Relaxed structures from a DFT study of Ni on Ga's site at the threading mixed (a+c) dislocation in GaN (P63mc)

They can include metastable forms and reference structures, such as a clean host or a free molecule. Learned potentials proposed many of the starting structures, and made any amorphous part.

The defect in the dipole's cell (Ga335N336Ni, charge +1, net moment 1 μB), relaxed in r2SCAN:
672
Lattice="19.2073 -19.3712 2.4399 18.9034 19.3712 -3.2153 0 0 10.3674" pbc="T T T"
N 16.954 11.994 -1.865
N 21.713 9.213 -1.771
N 20.171 11.983 -1.756
N 23.339 11.993 -1.791
N 15.479 14.843 -1.811
N 18.728 14.767 -1.66
N 21.922 14.761 -1.637
Ga 28.062 7.434 -1.494
Ga 13.677 10.165 -1.549
Ga 26.456 10.156 -1.366
N 20.628 17.535 -1.436
N 17.452 17.571 -1.449
Ga 16.895 10.118 -1.273
Ga 15.339 12.947 -1.316
Ga 24.921 7.424 -1.189
Ga 23.302 10.157 -1.175
Ga 24.939 12.912 -1.184
Ga 26.638 4.722 -1.105
Ga 18.551 7.351 -1.136
Ga 21.763 7.388 -1.079
Ga 20.117 10.132 -1.146
Ga 18.575 12.898 -1.128
Ga 21.775 12.906 -1.089
Ga 17.157 15.699 -1.003
Ga 20.343 4.614 -0.905
Ga 23.523 4.648 -0.927
Ga 20.36 15.671 -0.941
Ga 28.597 2.087 -0.776
Ga 25.463 1.912 -0.681
Ga 19.083 18.452 -0.72
Ga 35.328 0.982 -0.645
Ga 32.185 1.291 -0.624
Ga 19.145 1.824 -0.617
Ga 22.305 1.866 -0.623
Ga 30.324 -0.519 -0.504
N 32.523 4.807 -0.432
Ga 21.062 -0.927 -0.29
Ga 24.221 -0.889 -0.314
Ga 27.363 -0.807 -0.332
N 7.075 4.641 -0.283
Ga 34.122 3.804 -0.154
Ga 12.853 0.54 -0.126
N 10.35 4.574 -0.112
N 8.859 7.396 -0.063
Ga 26.212 -3.634 0.027
Ga 9.879 0.842 0.03
Ga 3.562 0.92 0.045
Ga 6.727 0.913 0.037
N 31.306 -4.39 0.127
N 10.522 10.209 0.1
Ga 29.486 -3.554 0.243
N 12.117 7.324 0.222
Ga 16.797 -3.798 0.314
Ga 5.436 3.696 0.258
Ga 8.648 3.666 0.33
N 13.714 4.408 0.408
N 29.677 4.742 0.365
N 28.004 7.448 0.445
N 13.721 10.18 0.424
Ga 7.206 6.47 0.451
Ga 11.923 3.578 0.558
Ga 10.425 6.415 0.64
N 15.329 7.282 0.595
N 26.414 10.175 0.578
Ga 31.273 -6.292 0.729
N 12.204 -4.767 0.724
Ni 31.27 3.965 0.739
N 16.918 10.122 0.693
N 15.375 12.968 0.651
Ga 15.399 -6.587 0.827
N 26.634 4.686 0.836
N 18.569 7.329 0.828
N 24.906 7.413 0.757
N 20.118 10.133 0.811
N 23.283 10.164 0.775
N 18.573 12.916 0.832
N 24.897 12.942 0.765
N 10.643 -7.437 0.884
N 17.134 4.503 0.934
Ga 29.641 6.586 0.9
N 21.768 7.372 0.876
Ga 12.08 9.206 0.868
N 21.752 12.926 0.865
N 33.481 -1.654 0.994
N 23.542 4.62 1.025
Ga 13.672 6.291 1.021
N 17.133 15.726 0.958
N 20.324 15.703 1.016
N 20.373 4.58 1.055
Ga 28.027 9.261 1.064
Ga 13.696 12.054 1.075
N 7.553 -7.392 1.238
Ga 13.851 -4.055 1.177
Ga 33.132 -3.533 1.246
N 28.63 1.989 1.17
Ga 15.277 9.174 1.192
N 19.04 18.493 1.234
Ga 12.276 -6.584 1.331
N 9.226 -4.666 1.268
N 35.353 1.029 1.314
N 32.228 1.348 1.319
N 19.172 1.779 1.342
N 22.337 1.833 1.335
N 25.497 1.873 1.278
Ga 26.518 6.531 1.333
Ga 24.883 9.247 1.348
N 30.296 -0.536 1.425
N 16.014 1.633 1.357
Ga 28.231 3.821 1.438
Ga 16.955 6.401 1.409
Ga 18.512 9.199 1.407
Ga 16.935 11.98 1.351
Ga 23.34 11.99 1.442
Ga 15.454 14.797 1.401
Ga 10.695 -9.242 1.502
N 6.16 -4.61 1.495
Ga 23.38 6.479 1.529
Ga 21.72 9.224 1.459
Ga 20.158 11.976 1.47
N 11.201 -1.987 1.567
N 24.248 -0.925 1.641
N 27.376 -0.858 1.62
Ga 15.617 3.507 1.598
Ga 20.195 6.451 1.555
Ga 18.704 14.744 1.561
Ga 21.902 14.745 1.592
N 8.057 -1.851 1.683
N 14.763 -1.369 1.705
N 17.907 -1.058 1.725
N 21.086 -0.966 1.667
Ga 35.144 -0.854 1.733
Ga 25.157 3.735 1.696
Ga 9.163 -6.507 1.78
Ga 10.829 -3.825 1.848
N 4.894 -1.833 1.756
N 12.833 0.568 1.804
Ga 18.82 3.652 1.751
Ga 22.009 3.699 1.777
N 34.111 3.872 1.787
Ga 17.429 17.534 1.776
Ga 20.6 17.512 1.791
N 23.035 -3.713 1.947
Ga 32.117 -0.577 1.873
N 19.875 -3.751 2.02
N 26.242 -3.675 1.989
N 3.591 0.942 2
N 6.755 0.939 1.991
N 9.895 0.881 1.982
Ga 27.145 1.028 2
Ga 30.342 1.464 1.993
N 23.062 -14.725 2.117
Ga 7.762 -3.71 2.133
Ga 17.675 0.829 2.109
Ga 20.81 0.91 2.085
Ga 23.97 0.951 2.055
Ga 33.854 2.013 2.105
N 19.888 -14.721 2.179
N 24.824 -11.969 2.248
N 21.622 -6.488 2.187
N 24.817 -6.46 2.172
N 29.509 -3.554 2.193
N 5.464 3.72 2.216
N 21.624 -11.981 2.262
N 23.267 -9.226 2.257
N 26.486 -9.197 2.319
N 28.058 -6.397 2.326
N 16.771 -3.882 2.251
Ga 4.628 -3.693 2.252
Ga 14.656 0.577 2.252
N 8.681 3.698 2.293
N 16.762 -14.655 2.363
N 18.466 -11.968 2.418
N 20.089 -9.247 2.352
N 18.472 -6.538 2.368
Ga 19.56 -1.885 2.442
Ga 22.72 -1.842 2.388
Ga 25.881 -1.795 2.384
Ga 29.049 -1.661 2.353
Ga 12.88 -1.401 2.406
Ga 9.7 -1.004 2.385
Ga 6.516 -0.931 2.448
N 7.23 6.488 2.411
Ga 19.602 -18.449 2.514
Ga 16.397 -2.034 2.532
Ga 3.344 -0.924 2.484
N 11.957 3.594 2.518
N 30.948 3.824 2.474
N 16.932 -9.255 2.609
N 10.462 6.43 2.607
Ga 21.465 -15.683 2.714
N 15.319 -11.932 2.733
N 31.341 -6.292 2.707
Ga 21.493 -4.625 2.689
Ga 24.668 -4.586 2.669
Ga 11.56 1.697 2.713
Ga 2.041 1.848 2.724
Ga 8.38 1.818 2.723
Ga 5.207 1.851 2.706
Ga 18.319 -15.673 2.821
Ga 23.217 -12.908 2.846
Ga 23.236 -7.373 2.842
N 15.338 -6.557 2.765
Ga 27.926 -4.496 2.798
Ga 32.631 4.706 2.793
N 29.533 6.565 2.837
N 12.116 9.198 2.841
Ga 20.053 -12.919 2.929
Ga 21.693 -10.155 2.931
Ga 24.872 -10.126 2.909
Ga 20.088 -7.412 2.946
Ga 26.441 -7.327 2.901
Ga 18.391 -4.685 2.855
Ga 7.093 4.615 2.938
Ga 28.082 -10.113 3.036
N 13.783 -9.233 3.003
N 13.724 -3.784 2.997
N 13.735 6.298 2.999
N 27.967 9.25 3.007
N 13.716 12.068 3.048
Ga 18.547 -10.164 3.107
Ga 29.678 -7.273 3.142
Ga 10.355 4.533 3.1
Ga 16.923 -12.882 3.155
N 12.196 -11.879 3.196
Ga 16.968 -7.442 3.228
N 33.116 -3.532 3.201
Ga 8.847 7.38 3.153
N 15.307 9.172 3.164
N 12.212 -6.524 3.271
Ga 15.321 -4.722 3.323
N 26.451 6.489 3.278
N 24.852 9.233 3.295
Ga 10.487 10.194 3.312
N 16.954 11.994 3.318
Ga 15.407 -10.146 3.434
N 10.634 -9.203 3.442
Ga 31.369 -4.431 3.364
N 28.083 3.74 3.373
N 16.979 6.379 3.375
Ga 12.078 7.3 3.432
N 18.525 9.194 3.369
N 21.712 9.214 3.413
N 20.17 11.984 3.427
N 23.338 11.995 3.392
N 15.479 14.842 3.372
N 15.542 3.519 3.533
Ga 29.646 4.797 3.549
N 20.182 6.426 3.512
N 23.34 6.447 3.479
N 18.728 14.768 3.524
N 21.922 14.762 3.546
Ga 13.805 -12.823 3.565
N 25.072 3.679 3.644
Ga 13.761 4.422 3.647
Ga 13.677 10.165 3.634
Ga 13.84 -7.443 3.664
N 9.104 -6.461 3.723
N 35.104 -0.816 3.685
N 18.771 3.62 3.71
N 21.951 3.654 3.731
Ga 28.037 7.465 3.698
N 20.628 17.535 3.748
N 17.451 17.571 3.735
N 10.737 -3.739 3.787
N 32.079 -0.565 3.808
Ga 15.297 7.292 3.806
Ga 26.448 10.167 3.817
Ga 12.266 -10.102 3.867
N 30.3 1.393 3.946
Ga 16.894 10.118 3.91
Ga 15.339 12.947 3.867
Ga 12.353 -4.729 3.969
N 20.756 0.86 4.038
N 23.911 0.896 4.011
N 27.094 0.975 3.961
Ga 18.55 7.351 4.048
Ga 24.912 7.427 3.994
Ga 20.116 10.133 4.038
Ga 23.299 10.159 4.009
Ga 24.936 12.916 4
Ga 10.706 -7.416 4.128
N 7.7 -3.66 4.08
N 17.624 0.789 4.058
N 33.842 2.092 4.051
Ga 17.089 4.557 4.147
Ga 26.611 4.719 4.085
Ga 21.759 7.388 4.105
Ga 18.574 12.898 4.056
Ga 21.774 12.907 4.095
N 4.58 -3.655 4.203
Ga 33.463 -1.727 4.214
N 14.619 0.549 4.185
Ga 17.157 15.699 4.181
Ga 20.359 15.672 4.243
N 22.669 -1.892 4.343
N 25.836 -1.847 4.34
N 28.979 -1.749 4.311
N 12.827 -1.328 4.342
N 9.647 -0.953 4.345
Ga 20.339 4.614 4.279
Ga 23.511 4.648 4.257
N 19.508 -1.939 4.396
N 3.295 -0.884 4.438
N 6.461 -0.885 4.404
Ga 28.592 2.102 4.406
N 19.626 -18.42 4.47
Ga 7.577 -7.392 4.477
Ga 9.251 -4.691 4.51
N 16.392 -2.112 4.483
Ga 35.338 0.975 4.541
Ga 25.461 1.913 4.503
Ga 19.082 18.452 4.464
N 21.444 -4.664 4.642
N 24.644 -4.618 4.629
Ga 32.215 1.26 4.556
Ga 15.99 1.713 4.579
Ga 19.145 1.824 4.567
Ga 22.304 1.866 4.561
N 21.485 -15.66 4.668
Ga 6.15 -4.626 4.73
Ga 30.319 -0.497 4.688
N 11.5 1.781 4.672
N 1.994 1.887 4.678
N 5.166 1.89 4.661
N 8.343 1.865 4.68
N 32.538 4.765 4.742
N 18.326 -15.64 4.771
N 23.228 -12.891 4.801
N 23.218 -7.387 4.797
N 18.314 -4.74 4.8
N 27.921 -4.542 4.77
Ga 11.149 -2.07 4.797
N 20.048 -12.901 4.879
N 21.68 -10.151 4.882
N 24.879 -10.122 4.866
N 20.044 -7.43 4.893
N 26.448 -7.341 4.865
Ga 8.022 -1.883 4.909
Ga 14.741 -1.281 4.943
Ga 17.889 -0.996 4.947
Ga 21.062 -0.927 4.894
Ga 24.221 -0.89 4.87
Ga 27.36 -0.808 4.852
N 7.076 4.641 4.901
N 28.108 -10.113 5.002
Ga 4.863 -1.855 4.984
Ga 34.157 3.788 5.022
N 16.898 -12.858 5.097
N 18.513 -10.161 5.052
N 29.714 -7.288 5.115
Ga 12.853 0.54 5.058
N 10.351 4.575 5.072
N 8.859 7.396 5.12
Ga 18.091 -17.504 5.229
N 16.899 -7.468 5.171
Ga 23.011 -3.68 5.175
Ga 26.212 -3.634 5.212
Ga 9.879 0.842 5.214
Ga 3.564 0.919 5.228
Ga 6.727 0.912 5.22
Ga 23.098 -14.751 5.345
N 15.202 -4.806 5.261
N 31.306 -4.391 5.309
Ga 19.864 -3.712 5.253
N 10.522 10.209 5.284
Ga 19.941 -14.756 5.412
N 15.352 -10.155 5.376
Ga 21.623 -6.464 5.419
Ga 24.799 -6.433 5.398
Ga 29.489 -3.551 5.427
Ga 5.438 3.696 5.442
N 12.117 7.324 5.406
N 13.746 -12.826 5.514
Ga 21.654 -11.992 5.494
Ga 24.834 -11.978 5.474
Ga 23.273 -9.217 5.487
Ga 26.472 -9.192 5.541
Ga 28.022 -6.378 5.544
Ga 16.797 -3.797 5.498
Ga 8.649 3.666 5.513
N 29.549 4.809 5.474
Ga 16.838 -14.704 5.599
Ga 20.116 -9.241 5.588
N 13.764 -7.472 5.605
Ga 18.496 -6.511 5.608
N 13.713 4.408 5.592
Ga 7.206 6.47 5.635
N 27.988 7.471 5.639
N 13.721 10.18 5.607
Ga 18.518 -11.988 5.656
Ga 11.923 3.578 5.742
N 12.199 -10.124 5.807
Ga 16.981 -9.267 5.85
Ga 10.425 6.415 5.824
N 15.329 7.282 5.779
N 26.409 10.183 5.762
N 15.375 12.968 5.835
Ga 31.273 -6.292 5.913
N 12.205 -4.763 5.908
Ga 31.19 4.07 5.87
N 24.896 7.418 5.939
N 16.917 10.122 5.876
N 24.895 12.946 5.949
Ga 15.392 -11.971 5.971
Ga 15.399 -6.585 6.01
N 26.605 4.69 6.029
N 18.568 7.329 6.011
N 20.117 10.134 5.995
N 23.28 10.166 5.959
N 18.573 12.916 6.016
N 21.75 12.928 6.049
N 10.642 -7.429 6.068
N 17.133 4.503 6.118
Ga 29.614 6.609 6.098
N 21.764 7.374 6.06
Ga 12.08 9.206 6.052
N 17.133 15.727 6.142
Ga 13.844 -9.264 6.247
N 33.479 -1.656 6.176
N 20.368 4.58 6.239
N 23.53 4.622 6.209
Ga 13.672 6.291 6.204
N 20.324 15.704 6.2
Ga 28.02 9.278 6.254
Ga 13.696 12.054 6.258
Ga 12.267 -11.916 6.442
N 7.55 -7.385 6.421
Ga 13.851 -4.051 6.361
Ga 33.133 -3.534 6.431
N 28.647 2.027 6.359
Ga 15.277 9.174 6.375
N 19.041 18.494 6.417
Ga 12.276 -6.58 6.514
N 9.225 -4.663 6.451
N 35.354 1.028 6.499
N 32.239 1.331 6.49
N 16.014 1.633 6.541
N 19.172 1.779 6.526
N 22.338 1.833 6.518
N 25.499 1.875 6.461
Ga 26.504 6.538 6.516
Ga 24.879 9.251 6.532
Ga 16.934 11.98 6.535
N 30.292 -0.524 6.61
Ga 28.213 3.859 6.637
Ga 16.954 6.401 6.593
Ga 18.511 9.199 6.591
Ga 21.718 9.225 6.643
Ga 23.339 11.992 6.626
Ga 15.454 14.798 6.585
Ga 10.69 -9.233 6.684
N 6.159 -4.607 6.678
Ga 20.193 6.451 6.739
Ga 23.375 6.481 6.713
Ga 20.157 11.976 6.653
Ga 18.704 14.744 6.745
N 11.2 -1.985 6.75
N 24.248 -0.925 6.824
N 27.377 -0.85 6.803
Ga 15.615 3.506 6.782
Ga 21.901 14.746 6.776
N 4.894 -1.832 6.94
N 8.056 -1.849 6.867
N 14.763 -1.37 6.889
N 17.907 -1.059 6.909
N 21.086 -0.967 6.851
Ga 35.142 -0.854 6.917
Ga 18.817 3.652 6.936
Ga 25.142 3.735 6.881
Ga 9.161 -6.503 6.964
Ga 10.829 -3.824 7.032
N 12.834 0.568 6.987
Ga 22.003 3.698 6.962
N 34.137 3.869 6.955
Ga 17.429 17.536 6.959
Ga 20.6 17.513 6.975
N 23.035 -3.712 7.131
Ga 32.112 -0.581 7.06
N 18.043 -17.457 7.182
N 19.875 -3.751 7.204
N 26.243 -3.671 7.173
N 3.591 0.942 7.184
N 6.755 0.939 7.175
N 9.895 0.881 7.166
Ga 23.973 0.95 7.239
Ga 27.158 1.038 7.177
Ga 30.371 1.501 7.211
N 23.064 -14.725 7.3
Ga 7.761 -3.708 7.317
Ga 17.675 0.828 7.293
Ga 20.811 0.909 7.269
Ga 33.847 2.017 7.29
N 19.893 -14.721 7.362
N 21.625 -11.98 7.445
N 24.825 -11.968 7.432
N 23.267 -9.225 7.441
N 21.623 -6.488 7.37
N 24.817 -6.459 7.356
N 16.771 -3.883 7.435
Ga 4.627 -3.692 7.435
N 29.509 -3.551 7.376
Ga 14.656 0.577 7.435
N 5.465 3.72 7.4
N 16.774 -14.654 7.54
N 20.09 -9.247 7.535
N 26.486 -9.196 7.503
N 28.058 -6.395 7.51
Ga 29.05 -1.656 7.535
N 8.682 3.698 7.476
N 18.469 -11.968 7.6
N 18.472 -6.539 7.551
Ga 19.56 -1.886 7.625
Ga 22.72 -1.841 7.572
Ga 25.882 -1.79 7.568
Ga 12.879 -1.399 7.59
Ga 9.7 -1.003 7.569
Ga 6.515 -0.93 7.632
N 7.23 6.488 7.595
Ga 19.605 -18.451 7.698
Ga 16.396 -2.035 7.716
Ga 3.343 -0.923 7.667
N 11.957 3.594 7.701
N 31.087 3.716 7.68
N 16.932 -9.257 7.792
N 10.462 6.43 7.791
Ga 21.469 -15.683 7.898
N 15.326 -11.938 7.914
N 15.339 -6.559 7.949
N 31.341 -6.291 7.891
Ga 21.494 -4.624 7.873
Ga 24.669 -4.585 7.853
Ga 11.561 1.698 7.897
Ga 2.041 1.848 7.908
Ga 8.38 1.819 7.907
Ga 5.207 1.851 7.89
Ga 18.328 -15.674 8.003
Ga 23.218 -12.908 8.03
Ga 23.237 -7.372 8.026
Ga 18.391 -4.686 8.039
Ga 27.927 -4.494 7.982
Ga 32.683 4.686 8.023
N 29.566 6.5 8.041
N 12.116 9.198 8.025
Ga 20.057 -12.919 8.113
Ga 21.694 -10.155 8.115
Ga 24.872 -10.125 8.092
Ga 20.088 -7.412 8.129
Ga 26.442 -7.326 8.084
Ga 7.094 4.615 8.122
Ga 28.082 -10.112 8.22
N 13.784 -9.237 8.187
N 13.725 -3.785 8.182
N 13.735 6.298 8.183
N 27.978 9.232 8.195
N 13.716 12.068 8.232
Ga 16.933 -12.885 8.341
Ga 18.549 -10.164 8.291
Ga 29.678 -7.272 8.325
Ga 10.355 4.533 8.284
Ga 8.847 7.38 8.337
N 15.307 9.172 8.348
N 12.196 -11.892 8.382
Ga 16.968 -7.443 8.411
N 33.118 -3.531 8.386
N 12.213 -6.525 8.455
Ga 15.321 -4.724 8.507
Ga 31.371 -4.43 8.549
N 26.457 6.487 8.458
N 24.855 9.23 8.478
Ga 10.487 10.194 8.496
Ga 15.41 -10.147 8.619
N 10.635 -9.204 8.625
N 28.153 3.771 8.59
N 16.98 6.379 8.559
Ga 12.078 7.299 8.616
N 18.526 9.194 8.552
Ga 13.823 -12.81 8.745
N 15.543 3.519 8.717
N 20.185 6.426 8.696
N 23.346 6.447 8.664
Ga 13.841 -7.446 8.848
N 25.092 3.682 8.829
Ga 13.762 4.422 8.831
Ga 29.804 4.705 8.758
N 9.105 -6.461 8.908
N 35.107 -0.813 8.869
N 18.774 3.621 8.894
N 21.958 3.656 8.917
Ga 12.266 -10.105 9.05
N 10.738 -3.739 8.971
N 32.086 -0.561 8.995
Ga 15.298 7.292 8.989
N 27.091 0.978 9.137
N 30.279 1.339 9.141
Ga 12.353 -4.73 9.152
N 17.624 0.789 9.242
N 20.757 0.861 9.222
N 23.912 0.897 9.194
N 33.831 2.096 9.238
Ga 10.708 -7.416 9.311
N 7.7 -3.659 9.264
Ga 17.09 4.557 9.331
N 4.579 -3.653 9.387
Ga 33.466 -1.721 9.398
N 14.619 0.549 9.369
N 22.67 -1.891 9.527
N 25.837 -1.846 9.524
N 28.975 -1.763 9.496
N 12.827 -1.328 9.526
N 9.647 -0.953 9.529
N 19.508 -1.938 9.58
N 3.295 -0.883 9.622
N 6.461 -0.885 9.588
N 19.627 -18.421 9.654
Ga 7.575 -7.386 9.663
Ga 9.251 -4.691 9.694
N 16.392 -2.113 9.667
N 21.445 -4.663 9.825
N 24.643 -4.618 9.813
Ga 15.991 1.713 9.763
N 5.165 1.89 9.845
N 21.488 -15.66 9.852
Ga 6.149 -4.623 9.914
N 11.5 1.782 9.856
N 1.992 1.888 9.861
N 8.343 1.865 9.864
N 18.335 -15.641 9.953
N 23.229 -12.891 9.984
N 23.219 -7.386 9.98
N 26.447 -7.342 10.048
N 18.314 -4.74 9.984
N 27.92 -4.546 9.953
Ga 11.15 -2.07 9.981
N 20.051 -12.901 10.062
N 21.681 -10.151 10.066
N 24.879 -10.122 10.05
N 20.044 -7.429 10.077
Ga 8.022 -1.883 10.093
Ga 14.741 -1.281 10.127
Ga 17.889 -0.996 10.13
N 18.514 -10.161 10.236
N 28.108 -10.113 10.186
Ga 4.863 -1.854 10.168
N 16.905 -12.86 10.283
N 29.714 -7.288 10.299
Ga 18.09 -17.504 10.412
N 16.899 -7.469 10.354
N 15.203 -4.808 10.445
Ga 19.864 -3.712 10.437
Ga 23.011 -3.679 10.358
Ga 23.099 -14.751 10.529
Ga 19.945 -14.756 10.597
N 15.354 -10.159 10.559
Ga 21.623 -6.463 10.603
Ga 24.8 -6.433 10.582
N 13.759 -12.845 10.68
Ga 21.655 -11.992 10.678
Ga 24.834 -11.978 10.658
Ga 23.273 -9.217 10.671
Ga 26.472 -9.192 10.725
Ga 28.021 -6.38 10.728
Ga 16.849 -14.707 10.785
Ga 18.521 -11.987 10.841
Ga 20.117 -9.24 10.772
N 13.764 -7.476 10.788
Ga 18.496 -6.512 10.792
N 12.202 -10.138 10.988
Ga 16.982 -9.269 11.034
Ga 15.394 -11.975 11.158
Ga 13.844 -9.269 11.431
Ga 12.282 -11.933 11.625
N 18.039 -17.456 12.365
